Relaxed structures: amorphous SiO2/HfO2 with an oxide layer of 50% La and 50% Yb

Each slab has the added oxide between SiO2 below and HfO2 above. Learned potentials melted, quenched and relaxed it. DFT then relaxed only its middle, for up to 12 steps.

A slab (Hf24La4O108Si24Yb4), relaxed in r2SCAN:
164
Lattice="10.5 0 0 0 10.5 0 0 0 29" pbc="T T F"
O 4.016 4.548 5.212
O 1.372 5.433 5.331
O 9.2 5.596 5.284
O 5.059 8.904 5.292
O 6.581 5.103 5.418
O 3.246 7.139 5.391
O 7.426 7.683 5.457
O 7.062 10.428 5.53
O 5.934 2.507 5.575
O 8.515 2.015 5.679
O 2.529 9.743 5.67
Si 2.9 5.617 5.799
O 0.161 3.307 5.851
Si 5.436 4.038 5.883
Si 7.759 6.128 5.866
O 0.315 0.647 5.981
Si 0.003 4.905 6.005
Si 3.629 8.592 5.963
Si 6.535 8.962 5.959
Si 7.073 1.446 6.109
Si 9.963 1.967 6.381
Si 1.467 10.311 6.755
O 2.956 5.472 7.424
O 5.168 4.098 7.498
O 7.894 6.068 7.477
O 0.84 8.974 7.473
O 10.377 5.223 7.604
O 3.792 8.636 7.599
O 6.391 8.9 7.598
O 7.075 1.338 7.728
O 2.117 0.875 7.828
O 9.82 1.981 8.001
O 5.305 6.587 7.958
Si 4.356 5.309 8.223
O 4.625 1.343 8.307
Si 5.158 8.145 8.34
Si 9.157 5.873 8.457
O 8.666 9.424 8.603
Si 10.21 8.814 8.775
Si 3.231 0.937 8.985
Si 6.08 1.558 8.979
O 9.711 7.225 9.134
Si 9.592 2.919 9.386
O 8.905 4.476 9.353
Si 7.281 9.333 9.606
O 2.89 2.286 9.802
O 3.925 5.102 9.766
O 5.892 8.36 9.774
O 6.601 0.309 9.904
O 6.098 2.894 9.925
O 3.346 10.122 9.86
O 0.481 3.15 10.221
O 0.377 9.197 10.195
O 8.739 1.995 10.371
Si 1.768 2.48 10.942
O 7.991 9.071 11.038
Si 3.553 4.823 11.316
Si 6.157 3.279 11.524
Yb 2.25 9.639 11.528
O 0.113 5.955 11.59
O 1.621 1.142 11.797
O 2.495 3.674 11.82
Yb 9.67 8.02 11.782
O 2.879 6.153 11.948
La 8.043 0.795 12.042
O 4.961 4.335 11.978
O 7.499 3.963 12.081
O 5.89 1.897 12.345
Si 1.365 6.441 12.513
O 1.175 8.048 12.596
O 3.901 9.067 12.716
Yb 9.342 4.576 12.75
O 9.068 9.605 13.384
O 8.899 6.832 13.527
O 10.187 2.781 13.575
O 1.093 5.72 13.946
La 4.103 2.23 14.088
O 6.209 8.474 14.068
Si 4.565 8.638 14.085
Hf 8.089 8.389 14.559
O 1.96 1.857 14.73
O 8.66 4.506 14.83
Si 0.59 2.645 14.908
O 4.011 7.363 14.929
O 4.151 4.357 14.969
O 4.292 10.024 15.029
O 6.373 2.603 15.205
La 6.377 4.969 15.171
Yb 2.691 5.802 15.492
O 1.003 4.105 15.733
Hf 9.958 5.758 15.653
O 8.341 6.948 16.098
O 0.883 7.133 16.171
La 7.931 1.536 16.301
O 10.233 2.114 16.268
O 8.114 9.586 16.27
O 4.028 1.506 16.611
Si 4.139 10.409 16.57
O 2.947 9.594 17.448
O 5.436 9.832 17.421
O 5.97 4.453 17.501
O 9.899 4.852 17.553
O 2.982 6.771 17.625
O 6.155 7.15 17.626
Hf 0.889 3.268 17.718
O 2.826 4.009 17.693
Hf 7.929 8.205 17.799
Hf 4.743 2.903 17.943
Hf 1.209 7.951 17.979
O 6.544 1.814 18.189
Hf 4.5 7.968 18.199
O 9.785 7.708 18.254
O 1.361 1.543 18.528
Hf 6.362 5.456 19.228
Hf 6.011 0.247 19.286
Hf 2.556 0.272 19.29
O 4.258 1.388 19.276
Hf 2.837 5.355 19.26
Hf 9.63 5.74 19.328
O 7.582 9.524 19.294
O 1.149 6.52 19.352
O 7.883 6.755 19.38
O 0.963 4.075 19.618
O 4.534 6.561 19.596
O 1.286 9.246 19.575
O 4.548 4.029 19.678
O 8.014 4.285 19.699
O 4.448 9.323 19.721
O 2.727 0.008 21.338
O 6.23 0.007 21.335
O 9.727 0.007 21.34
O 2.728 5.256 21.326
O 6.23 5.257 21.326
O 9.729 5.256 21.325
O 2.729 2.727 21.525
O 6.226 2.728 21.526
O 9.727 2.728 21.527
O 2.728 7.982 21.53
O 6.227 7.98 21.529
O 9.728 7.981 21.53
Hf 0.978 3.842 21.807
Hf 4.478 3.841 21.809
Hf 7.976 3.843 21.808
Hf 0.978 9.095 21.822
Hf 4.479 9.094 21.82
Hf 7.978 9.095 21.821
Hf 2.728 1.258 22.92
Hf 6.227 1.256 22.919
Hf 9.726 1.26 22.921
Hf 2.728 6.503 22.912
Hf 6.227 6.503 22.912
Hf 9.727 6.502 22.912
O 0.978 2.404 23.337
O 4.476 2.402 23.34
O 7.976 2.404 23.338
O 0.977 5.207 23.282
O 4.479 5.207 23.282
O 7.98 5.208 23.282
O 0.978 7.648 23.341
O 4.476 7.648 23.342
O 7.976 7.648 23.341
O 0.979 10.462 23.297
O 4.482 10.46 23.294
O 7.976 10.461 23.297

A slab (Hf24La4O108Si24Yb4), relaxed in r2SCAN:
164
Lattice="10.5 0 0 0 10.5 0 0 0 29" pbc="T T F"
O 6.726 3.791 5.035
O 4.233 2.712 5.105
O 1.91 1.123 5.494
O 9.252 4.657 5.531
Si 5.255 3.833 5.72
O 4.84 5.424 5.699
O 0.233 6.815 5.848
O 0.331 9.541 5.87
Si 3.357 1.663 6.021
Si 7.985 3.82 6.063
O 4.16 0.255 6.249
O 8.543 8.26 6.324
O 8.288 2.269 6.381
Si 10.364 5.351 6.486
Si 10.164 8.204 6.483
Si 1.011 0.326 6.596
O 1.026 4.237 6.629
O 6.202 9.382 6.723
O 4.175 7.852 6.855
Si 4.406 6.244 7.064
Si 4.647 9.438 7.102
O 10.489 1.35 7.301
O 2.946 2.609 7.302
O 5.408 3.419 7.317
Si 7.622 9.087 7.376
O 7.623 4.59 7.453
O 3.037 5.492 7.455
Si 8.918 1.454 7.62
Si 2.288 4.052 7.63
O 8.337 10.475 7.713
O 1.908 10.267 7.82
O 9.9 5.67 8.018
O 10.433 8.205 8.097
Si 6.268 4.406 8.306
O 5.475 5.844 8.273
O 4.267 9.809 8.643
O 7.386 8.302 8.762
O 8.599 2.178 9.017
Si 10.288 6.881 9.024
O 2.149 4.168 9.26
Si 1.886 10.447 9.469
O 6.571 3.872 9.783
O 2.843 1.146 9.909
O 1.082 6.448 9.892
O 9.158 7.053 10.132
O 0.435 0.058 10.191
O 6.416 1.223 10.191
Si 7.357 2.517 10.164
Si 7.763 7.869 10.25
Si 2.287 5.434 10.269
O 2.474 9.072 10.287
Yb 4.559 0.194 10.444
O 3.452 6.572 10.573
Yb 8.95 0.385 10.723
O 6.659 6.885 10.926
O 7.922 9.2 11.081
Si 3.064 7.988 11.293
O 8.206 2.497 11.531
O 2.449 4.624 11.715
O 4.439 8.666 11.923
O 10.465 4.864 12.068
O 0.823 2.397 12.195
O 3.051 0.414 12.474
Si 1.223 3.908 12.513
Si 6.854 6.715 12.534
O 2.081 7.697 12.583
O 9.594 0.406 12.695
O 8.43 6.48 12.728
Hf 1.022 0.521 12.956
O 6.014 5.545 13.213
Si 9.642 5.626 13.23
O 6.638 8.177 13.245
Yb 9.058 2.353 13.513
Si 5.154 8.744 13.458
O 5.149 10.35 13.847
Si 3.788 0.767 13.894
O 0.09 6.681 14.046
Si 1.353 7.756 14.05
O 3.852 2.376 14.127
O 1.581 4.077 14.103
La 3.938 5.27 14.11
O 9.223 4.449 14.252
O 0.797 9.264 14.306
O 4.464 7.808 14.538
O 0.478 1.569 14.608
O 2.67 0.378 15.036
O 7.73 2.253 15.094
O 2.175 7.045 15.238
Hf 2.286 2.454 15.582
O 5.104 4.665 15.839
La 7.444 4.63 15.953
Yb 0.882 5.488 15.984
Hf 0.45 10.47 16.129
O 9.025 10.381 16.261
O 2.597 4.239 16.368
Hf 7.417 1.022 16.619
O 9.483 5.398 16.915
O 3.788 2.047 16.974
La 4.703 7.783 17.016
O 5.944 10.256 16.981
O 1.076 1.715 17.143
O 6.599 6.372 17.233
O 6.312 2.78 17.43
Hf 4.425 3.937 17.622
O 0.629 9.341 17.667
O 3.403 9.482 17.775
O 1.183 6.089 17.991
Hf 4.455 0.603 18.16
O 4.085 5.847 18.152
O 8.215 1.275 18.429
Hf 9.793 5.763 18.842
O 2.925 3.702 19.049
O 8.189 4.431 19.087
O 8.378 7.155 19.1
La 8.975 9.422 19.13
Hf 1.468 2.275 19.212
Hf 6.64 6.128 19.206
Hf 7.128 2.712 19.32
Hf 1.915 9.301 19.259
O 2.804 0.791 19.386
Hf 2.496 5.799 19.398
O 5.63 4.207 19.577
O 2.916 7.689 19.616
O 5.669 1.083 19.654
O 0.411 4.197 19.715
O 5.651 7.695 19.691
O 0.252 0.647 19.752
O 0.228 7.871 19.776
O 1.64 2.489 21.344
O 6.889 2.491 21.344
O 1.637 5.979 21.346
O 6.888 5.981 21.346
O 1.635 9.48 21.342
O 6.885 9.485 21.34
O 4.362 2.482 21.544
O 9.611 2.483 21.538
O 4.36 5.979 21.545
O 9.61 5.982 21.542
O 4.357 9.477 21.538
O 9.609 9.483 21.532
Hf 0.223 0.733 21.824
Hf 5.471 0.729 21.826
Hf 0.226 4.232 21.828
Hf 5.476 4.231 21.832
Hf 0.222 7.732 21.825
Hf 5.471 7.729 21.828
Hf 2.887 2.479 22.931
Hf 8.138 2.481 22.928
Hf 2.886 5.977 22.933
Hf 8.137 5.982 22.931
Hf 2.885 9.475 22.929
Hf 8.137 9.482 22.924
O 1.589 0.733 23.298
O 6.84 0.735 23.297
O 9.282 0.729 23.349
O 1.593 4.232 23.306
O 6.843 4.235 23.307
O 1.589 7.729 23.301
O 6.841 7.736 23.299
O 9.282 7.735 23.35
O 4.03 0.724 23.351
O 4.035 4.227 23.358
O 9.285 4.23 23.352
O 4.03 7.729 23.356

A slab (Hf24La4O108Si24Yb4), relaxed in r2SCAN:
164
Lattice="10.5 0 0 0 10.5 0 0 0 30" pbc="T T F"
O 2.177 1.953 5.383
O 4.917 3.121 5.645
O 10.025 1.533 5.801
O 7.594 2.522 5.898
O 1.139 9.95 5.903
O 7.888 10.375 6.03
Si 1.027 1.058 6.162
Si 3.613 2.255 6.156
O 4.228 0.771 6.33
Si 8.544 1.323 6.446
O 7.317 7.693 6.427
Si 6.32 3.353 6.482
O 6.665 4.953 6.49
O 0.892 7.412 6.642
O 9.104 5.886 6.763
O 3.289 8.769 6.781
O 0.946 4.78 6.984
Si 1.653 8.799 6.95
Si 7.343 9.203 7.03
Si 7.544 6.204 7.07
Si 0.102 6.146 7.292
Si 4.272 9.977 7.3
O 5.803 9.532 7.422
O 3.107 3.1 7.456
O 1.308 1.248 7.767
O 6.145 2.661 7.961
Si 2.081 4.221 7.992
O 8.712 1.345 8.091
O 3.034 5.487 8.347
O 8.376 9.32 8.31
O 1.35 9.315 8.492
O 7.179 6.339 8.649
O 3.615 0.023 8.685
Si 2.012 0.276 8.879
O 10.498 6.438 8.871
Si 8.544 0.18 9.214
O 1.413 3.595 9.292
Si 6.271 2.167 9.523
O 7.052 0.723 9.767
Si 3.235 6.138 9.813
O 3.754 7.596 9.931
O 4.74 2.077 10.075
Si 7.174 6.649 10.236
O 9.707 0.212 10.297
O 1.798 0.494 10.446
O 7.019 3.258 10.494
Si 10.191 6.29 10.507
O 8.597 6.092 10.713
O 5.942 5.674 10.773
O 7.011 8.197 10.751
Si 1.441 3.813 10.913
O 2.644 5.222 10.927
Yb 3.909 9.457 11.019
O 0.241 4.918 11.233
O 0.203 7.618 11.2
Si 0.374 0.894 11.255
O 0.211 2.504 11.256
Si 4.115 2.304 11.607
O 2.6 2.847 11.59
Si 6.303 4.291 11.576
O 5.027 3.525 12.197
O 4.253 0.835 12.253
Si 6.902 8.556 12.411
O 5.318 8.955 12.515
O 2.651 9.145 12.606
O 0.264 0.295 12.722
O 7.377 4.608 12.718
O 7.077 7.048 12.998
Yb 0.669 8.573 12.955
La 9.097 2.941 13.211
O 7.782 9.675 13.154
Si 7.703 5.88 13.979
Hf 4.057 9.893 14.007
O 0.98 6.766 14.138
O 0.75 3.304 14.213
O 9.137 5.055 14.173
O 6.709 2.607 14.691
O 3.2 0.865 14.899
O 6.423 5.363 14.944
O 8.339 7.16 15.031
Yb 7.577 0.404 15.147
Hf 0.489 5.01 15.071
O 3.625 8.285 15.148
O 0.235 9.023 15.166
O 9.144 1.867 15.286
O 5.585 10.172 15.314
La 1.01 1.218 15.559
Si 6.139 3.831 15.583
Si 9.414 8.159 15.787
Hf 1.954 7.531 15.877
O 2.175 5.562 16.114
O 4.673 3.467 16.178
La 6.141 7.825 16.33
O 8.363 9.266 16.296
Yb 4.652 1.322 16.614
O 10.346 7.111 16.678
O 10.066 4.295 16.768
O 7.063 4.041 16.961
O 7.106 1.231 17.219
O 2.685 1.071 17.422
Hf 8.642 2.7 17.37
O 10.269 1.502 17.546
O 2.369 7.87 17.752
O 5.222 6.329 18.005
O 8.091 6.894 18.119
O 5.851 9.056 18.126
La 3.229 4.915 18.187
Hf 9.867 5.759 18.214
O 4.88 0.967 18.838
Hf 6.609 4.981 18.802
O 8.584 4.373 18.922
O 1.211 5.72 18.953
Hf 6.791 0.445 19.228
O 5.086 3.785 19.234
O 8.733 9.885 19.175
Hf 2.919 0.603 19.338
Hf 10.231 0.791 19.357
O 8.388 1.966 19.351
O 1.069 9.822 19.393
O 1.441 2.072 19.639
Hf 1.691 7.835 19.615
Hf 5.004 8.029 19.693
Hf 8.21 8.084 19.786
O 3.407 9.192 19.927
O 10.063 7.144 19.961
O 3.38 6.624 20.051
O 6.647 6.609 20.115
O 6.579 9.24 20.415
O 6.793 4.145 20.935
O 3.169 4.086 20.976
O 10.23 4.09 21.024
O 6.619 1.557 21.123
O 3.389 1.555 21.17
O 10.089 1.557 21.251
Hf 4.964 3.148 21.338
Hf 1.461 3.1 21.422
Hf 8.492 3.076 21.361
O 1.457 7.541 21.807
O 4.959 7.54 21.801
O 8.471 7.537 21.806
Hf 3.228 6.006 22.004
Hf 6.733 6.004 22.003
Hf 10.229 6.003 22.005
O 1.478 5.018 22.502
O 4.979 5.02 22.501
O 8.477 5.014 22.511
O 1.462 10.111 22.483
O 4.967 10.113 22.472
O 8.462 10.107 22.486
Hf 3.209 0.712 23.021
Hf 6.71 0.712 23.032
Hf 10.207 0.71 23.031
O 1.467 2.048 23.186
O 4.966 2.047 23.188
O 8.468 2.044 23.204
Hf 1.464 8.443 23.612
Hf 4.965 8.448 23.607
Hf 8.468 8.44 23.614
O 3.218 7.193 23.744
O 6.718 7.195 23.742
O 10.219 7.189 23.751
O 3.22 9.634 24.324
O 6.708 9.633 24.332
O 10.214 9.63 24.332

A slab (Hf24La4O108Si24Yb4), relaxed in r2SCAN:
164
Lattice="10.5 0 0 0 10.5 0 0 0 29" pbc="T T F"
O 7.251 0.693 5.124
O 4.544 0.043 5.208
O 0.292 7.362 5.155
O 9.718 9.804 5.24
O 3.735 7.748 5.349
O 1.915 9.595 5.279
O 5.562 2.706 5.598
O 0.119 4.393 5.572
Si 0.486 8.895 5.724
Si 3.477 9.357 5.73
Si 5.759 1.071 5.761
Si 8.717 0.44 5.856
O 9.642 1.796 5.854
O 4.323 5.068 5.854
Si 0.344 5.976 6.051
Si 3.5 6.407 6.311
Si 5.507 4.121 6.47
O 1.92 6.02 6.529
Si 10.071 3.192 6.567
O 6.832 5.11 6.601
O 9.479 6.137 6.981
O 8.721 3.647 7.331
O 8.28 10.356 7.327
O 5.866 0.78 7.357
O 0.529 8.757 7.358
O 3.595 9.379 7.358
Si 8.234 5.179 7.468
O 4.152 6.838 7.738
O 6.113 8.684 7.744
O 0.654 3.058 7.783
O 5.189 3.599 7.978
Si 6.819 10.139 8.011
Si 4.563 8.34 8.162
O 0.574 0.648 8.354
Si 0.458 9.596 8.73
O 7.638 5.767 8.827
Si 1.112 2.11 8.953
O 2.748 2.342 9.121
Si 4.271 3.076 9.272
O 9.712 9.04 9.613
O 6.886 10.471 9.583
O 4.383 8.745 9.704
O 1.757 9.035 9.668
O 5.258 2.049 10.063
O 0.078 2.598 10.138
O 3.983 4.386 10.176
O 7.923 2.205 10.443
Si 7.544 5.886 10.412
Si 6.597 1.255 10.526
Si 3.017 8.494 10.609
O 8.621 4.691 10.848
O 8.09 7.373 10.838
Si 9.189 3.08 10.893
O 3.325 6.859 10.855
Si 9.651 8.046 10.92
O 6.001 5.896 10.994
Si 4.324 5.613 11.175
O 0.138 6.831 11.176
O 6.459 0.676 12.02
O 3.061 9.279 12.001
O 9.594 9.049 12.203
O 9.683 3.16 12.406
O 4.047 5.146 12.692
Yb 10.129 5.333 12.672
La 6.956 8.016 13.114
O 8.458 6.279 13.416
Si 6.167 0.948 13.622
O 4.708 1.765 13.644
Si 10.084 9.224 13.785
O 0.347 0.154 13.961
La 2.917 10.418 13.965
O 5.369 6.781 14.198
O 5.851 9.958 14.203
O 7.338 1.726 14.345
Si 4.409 5.494 14.28
O 0.629 8.074 14.317
La 9.591 2.174 14.525
O 0.16 4.559 14.543
O 8.677 8.977 14.552
O 2.63 3.042 14.73
O 5.037 4.097 14.908
Si 4.198 2.692 14.958
O 3.055 5.756 15.191
O 3.587 9.005 15.518
La 9.05 6.713 15.66
Yb 2.082 7.556 15.8
O 4.253 1.591 16.131
Hf 1.518 4.169 16.061
O 0.313 2.608 16.295
Yb 5.619 9.139 16.297
O 7.053 7.461 16.441
O 0.614 6.15 16.532
O 2.365 2.991 17.747
O 5.734 0.06 17.937
O 2.13 7.945 17.973
O 9.235 7.932 18.044
O 8.93 0.195 18.132
O 2.147 0.305 18.093
O 8.792 2.753 18.07
O 8.913 5.506 18.085
O 5.22 8.039 18.104
Yb 0.238 1.528 18.205
Hf 3.818 1.595 18.211
O 5.652 2.655 18.182
O 2.18 5.443 18.239
O 5.481 5.549 18.276
Hf 7.216 6.768 18.398
Hf 0.321 6.719 18.544
Hf 7.307 1.524 18.598
Hf 3.776 6.73 18.73
Hf 8.997 4.088 19.605
Hf 9.123 9.344 19.591
Hf 2.057 9.463 19.613
O 0.344 3.039 19.663
Hf 2.102 4.011 19.66
Hf 5.577 4.049 19.685
O 7.273 8.255 19.708
Hf 5.497 9.393 19.68
O 3.789 2.904 19.834
O 0.412 8.234 19.872
O 3.901 0.25 19.983
O 0.312 0.196 20.071
O 7.232 0.215 20.145
O 7.306 2.936 20.068
O 0.255 5.473 20.103
O 7.296 5.462 20.093
O 3.72 8.203 20.063
O 3.808 5.405 20.205
O 2.056 4.308 21.767
O 5.555 4.306 21.765
O 9.052 4.308 21.768
O 2.057 9.559 21.764
O 5.554 9.555 21.766
O 9.053 9.558 21.763
O 2.056 1.585 21.96
O 5.554 1.582 21.96
O 9.054 1.584 21.959
O 2.054 6.833 21.958
O 5.554 6.83 21.96
O 9.054 6.833 21.959
Hf 0.304 0.47 22.247
Hf 3.803 5.717 22.248
Hf 3.804 0.467 22.251
Hf 7.304 0.467 22.25
Hf 0.303 5.718 22.251
Hf 7.303 5.717 22.251
Hf 5.555 3.052 23.349
Hf 2.055 8.303 23.347
Hf 5.555 8.301 23.349
Hf 9.055 8.303 23.347
Hf 2.056 3.053 23.351
Hf 9.055 3.053 23.351
O 0.304 4.346 23.724
O 3.805 4.344 23.722
O 7.302 4.344 23.723
O 0.303 9.596 23.716
O 3.804 9.594 23.723
O 7.305 9.594 23.722
O 0.304 1.905 23.775
O 3.804 1.903 23.778
O 7.305 1.903 23.776
O 0.304 7.156 23.775
O 3.803 7.153 23.773
O 7.304 7.153 23.776

A slab (Hf24La4O108Si24Yb4), relaxed in r2SCAN:
164
Lattice="10.5 0 0 0 10.5 0 0 0 29" pbc="T T F"
O 6.674 5.241 5.121
O 9.338 4.465 5.261
O 5.724 2.921 5.365
O 8.583 6.984 5.35
O 5.652 0.36 5.495
O 0.932 2.723 5.638
O 3.814 4.537 5.576
O 0.122 8.522 5.593
O 7.84 9.416 5.589
O 5.369 8.294 5.741
O 1.144 0.239 5.835
Si 5.435 4.437 5.82
Si 8.158 5.497 5.75
O 3.397 1.702 5.928
O 3.029 6.829 5.957
Si 9.041 8.372 6.007
Si 5.002 1.686 6.111
Si 0.051 3.935 6.215
Si 6.322 9.556 6.155
Si 1.845 1.586 6.338
O 1.177 5.092 6.438
Si 1.333 9.261 6.439
Si 2.759 5.348 6.539
O 2.973 9.179 6.482
Si 4.019 7.942 6.573
O 5.596 4.886 7.382
O 8.157 5.403 7.378
O 9.838 3.473 7.61
O 8.956 8.503 7.629
O 5.412 1.902 7.656
O 6.14 9.698 7.773
O 1.737 1.59 7.958
O 4.577 7.365 8.009
O 0.969 8.95 7.996
O 3.217 5.222 8.121
Si 8.679 4.283 8.428
Si 4.744 5.787 8.435
Si 9.995 9.21 8.641
O 9.903 0.354 8.691
O 7.448 3.324 8.886
Si 6.243 2.28 8.952
Si 0.706 1.235 9.202
Si 6.335 9.935 9.363
O 6.967 0.953 9.539
O 5.008 2.902 9.795
O 9.159 5.038 9.757
O 5.414 5.731 9.896
O 0.349 2.567 9.979
O 7.218 8.8 10.067
O 10 8.767 10.215
O 4.956 10.131 10.245
O 1.317 0.24 10.434
Si 4.556 3.12 11.315
Si 0.623 9.497 11.287
Si 9.011 4.955 11.372
Si 5.978 5.602 11.414
O 3.133 3.771 11.534
O 7.606 5.918 11.644
O 1.551 8.285 11.71
Si 5.135 0.093 11.805
O 8.739 3.445 11.949
O 5.853 4.018 11.908
O 10.4 5.441 12.017
O 4.935 1.728 12.073
La 0.793 2.904 12.094
La 8.122 8.677 12.055
O 6.729 0.002 12.283
La 2.393 6.319 12.422
O 5.038 6.372 12.442
O 10.094 10.097 12.443
O 4.165 9.808 12.752
Yb 7.313 2.133 12.867
O 1.731 4.224 13.857
O 3.125 7.695 14.094
O 6.545 7.902 14.402
O 0.784 1.839 14.5
O 6.722 3.259 14.516
O 8.445 1.273 14.567
La 5.867 5.373 14.636
Yb 4.779 9.198 14.604
O 0.812 9.04 14.753
Hf 10.133 0.15 14.991
O 5.682 0.557 15.02
Si 1.7 3.122 15.05
O 8.492 6.372 15.17
Si 2.098 8.217 15.236
O 8.671 9.137 15.354
O 3.122 2.505 15.514
Si 7.76 7.788 15.503
Hf 6.835 1.746 15.891
O 4.3 5.517 16.059
O 1.762 6.854 16.066
O 3.058 9.294 16.054
Yb 10.306 5.864 16.25
O 1.049 3.913 16.314
O 10.296 0.271 17.01
O 7.212 7.812 17.046
O 5.617 3.042 17.124
Hf 3.718 2.243 17.355
O 7.485 0.733 17.519
O 9.489 4.243 17.541
O 9.921 7.552 17.466
O 4.698 0.487 17.638
Hf 3.26 6.1 17.61
O 4.695 7.685 17.55
Yb 8.664 9.362 17.683
O 1.797 2.022 18.101
Hf 3.514 9.315 18.074
O 3.392 4.087 18.197
O 1.295 5.645 18.28
Hf 0.856 3.738 18.363
O 2.349 7.755 18.573
O 6.963 5.491 18.798
Hf 6.106 7.564 18.937
Hf 0.519 0.628 18.964
Hf 5.413 4.043 19.01
Hf 6.182 0.657 19.079
Hf 0.475 7.394 19.092
O 2.157 10.237 19.076
Hf 8.434 4.214 19.178
O 7.183 9.292 19.221
O 7.123 2.72 19.275
O 4.629 2.222 19.546
O 10.027 2.508 19.488
O 4.584 5.944 19.463
O 10.034 9.348 19.473
O 4.8 9.291 19.605
O 9.696 5.817 19.67
O 0.667 0.606 21.188
O 5.915 0.598 21.183
O 0.661 4.115 21.185
O 5.909 4.101 21.178
O 0.669 7.62 21.195
O 5.917 7.596 21.186
O 3.386 0.604 21.38
O 8.636 0.605 21.384
O 3.38 4.104 21.371
O 8.633 4.11 21.378
O 3.387 7.607 21.383
O 8.639 7.609 21.39
Hf 4.497 2.355 21.66
Hf 9.746 2.359 21.665
Hf 4.5 5.853 21.661
Hf 9.751 5.859 21.674
Hf 4.502 9.355 21.667
Hf 9.755 9.359 21.679
Hf 1.913 0.608 22.773
Hf 7.162 0.602 22.771
Hf 1.912 4.108 22.768
Hf 7.158 4.103 22.766
Hf 1.918 7.609 22.778
Hf 7.163 7.602 22.775
O 0.612 2.366 23.139
O 5.861 2.354 23.137
O 5.865 5.847 23.14
O 0.62 5.863 23.148
O 5.866 9.351 23.144
O 3.056 2.358 23.19
O 8.303 2.356 23.19
O 3.062 5.853 23.189
O 8.308 5.852 23.199
O 0.618 9.367 23.159
O 3.062 9.359 23.195
O 8.308 9.356 23.201

A slab (Hf24La4O108Si24Yb4), relaxed in r2SCAN:
164
Lattice="10.5 0 0 0 10.5 0 0 0 29" pbc="T T F"
O 9.456 5.36 5.093
O 6.75 5.894 5.114
O 4.896 7.964 5.088
O 4.37 0.25 5.389
O 0.571 7.324 5.389
O 1.628 4.806 5.475
O 4.18 5.397 5.546
O 2.514 9.02 5.49
Si 5.356 6.507 5.707
O 3.513 2.834 5.834
Si 0.357 5.767 5.828
Si 4.083 9.208 5.813
O 0.042 10.028 5.843
O 6.089 2.103 5.855
Si 8.049 5.33 5.919
Si 1.043 8.726 6.049
Si 3.06 4.377 6.147
Si 4.574 1.642 6.207
O 7.927 3.803 6.428
O 8.487 1.21 6.624
Si 7.349 2.369 6.836
Si 9.803 0.37 7.047
O 8.207 6.273 7.24
O 5.62 6.753 7.29
O 0.142 5.611 7.449
O 4.476 9.098 7.393
O 1.114 8.47 7.641
O 4.504 1.344 7.811
O 0.369 1.413 7.751
O 2.906 4.525 7.771
Si 4.758 7.742 8.227
O 9.441 9.755 8.175
O 6.78 2.412 8.372
Si 9.351 6.058 8.354
O 3.315 7.041 8.394
Si 0.017 8.71 8.799
Si 5.593 1.531 8.996
Si 2.928 5.575 9.019
O 9.578 7.439 9.137
Si 0.661 1.719 9.363
O 6.154 0.077 9.487
O 9.325 4.95 9.519
O 0.868 3.278 9.678
O 5.405 8.033 9.685
O 1.47 5.712 9.758
O 2.043 1.019 9.88
O 4.063 5.207 10.081
O 0.802 9.036 10.148
Si 0.297 4.684 10.228
O 4.954 2.244 10.276
O 9.975 1.266 10.38
Si 5.46 9.48 10.438
O 3.965 9.976 10.823
Si 2.751 0.481 11.229
O 7.79 2.686 11.213
Si 8.963 1.669 11.595
Si 0.963 8.786 11.746
O 0.02 4.81 11.81
O 6.311 9.117 11.764
Si 4.941 2.196 11.889
La 5.069 5.948 11.877
O 1.994 7.521 12.05
O 8.354 0.238 12.087
O 3.349 1.732 12.156
O 1.726 10.175 12.194
O 5.893 1.05 12.545
O 10.106 8.412 12.479
O 5.388 3.588 12.553
Si 6.945 10.303 12.709
O 7.432 5.748 12.804
Yb 9.5 6.497 12.918
O 9.596 2.395 12.956
Yb 7.519 3.655 13.069
O 3.142 5.37 13.112
Si 2.147 6.591 13.39
La 1.148 3.29 13.617
O 0.804 5.942 14.021
O 5.216 7.346 13.951
O 7.082 9.807 14.225
O 2.608 7.66 14.556
O 1.663 1.246 15.008
O 6.744 4.251 15.045
Yb 6.876 6.365 15.011
O 8.949 6.522 14.973
O 5.048 1.02 15.148
Si 4.138 7.723 15.099
O 0.371 3.752 15.706
O 4.323 9.229 15.708
Hf 3.219 0.544 15.863
Hf 6.315 10.117 16.021
Yb 5.637 2.837 16.097
O 4.344 6.639 16.265
La 0.141 5.898 16.398
O 7.233 1.437 16.499
O 6.902 8.106 16.613
O 3.587 2.337 16.721
La 0.405 1.895 17.143
O 2.377 0.289 17.79
O 5.465 0.098 17.958
O 2.262 5.47 17.978
O 8.835 5.964 18.035
O 9.111 0.467 18.077
O 5.771 5.492 18.089
Hf 3.883 6.678 18.225
O 5.69 2.732 18.284
O 9.233 3.173 18.261
Hf 7.143 7.066 18.36
Hf 7.657 1.858 18.494
Hf 3.753 1.813 18.67
O 2.86 8.242 18.69
O 1.855 2.71 18.812
O 5.365 7.863 19.087
O 0.274 8.645 19.186
O 7.664 8.657 19.443
Hf 8.99 4.666 19.615
Hf 1.942 9.688 19.55
Hf 5.691 4.298 19.725
Hf 2.192 4.449 19.69
Hf 5.776 9.676 19.676
Hf 9.32 9.812 19.668
O 3.954 3.242 20.032
O 7.441 3.314 19.968
O 3.891 0.286 20.104
O 7.34 0.58 20.107
O 0.363 5.273 20.114
O 3.892 5.719 20.102
O 0.417 0.522 20.203
O 7.337 5.836 20.17
O 2.136 4.546 21.792
O 5.643 4.546 21.794
O 9.137 4.543 21.796
O 2.136 9.795 21.792
O 5.646 9.795 21.793
O 9.137 9.794 21.796
O 2.135 1.819 21.985
O 5.638 1.82 21.987
O 9.135 1.818 21.993
O 2.138 7.07 21.984
O 5.64 7.07 21.988
O 9.138 7.069 21.99
Hf 0.385 0.704 22.279
Hf 3.888 0.706 22.276
Hf 7.387 0.703 22.281
Hf 0.387 5.955 22.278
Hf 3.889 5.956 22.276
Hf 7.389 5.953 22.28
Hf 2.137 3.29 23.374
Hf 5.638 3.29 23.376
Hf 9.137 3.289 23.379
Hf 2.139 8.54 23.375
Hf 5.641 8.54 23.377
Hf 9.14 8.539 23.379
O 3.887 4.582 23.746
O 3.889 9.832 23.745
O 0.388 2.141 23.803
O 3.886 2.142 23.8
O 7.385 2.139 23.806
O 0.386 4.582 23.75
O 7.387 4.58 23.753
O 0.391 7.391 23.802
O 3.889 7.392 23.801
O 7.389 7.389 23.806
O 0.388 9.832 23.751
O 7.388 9.83 23.755
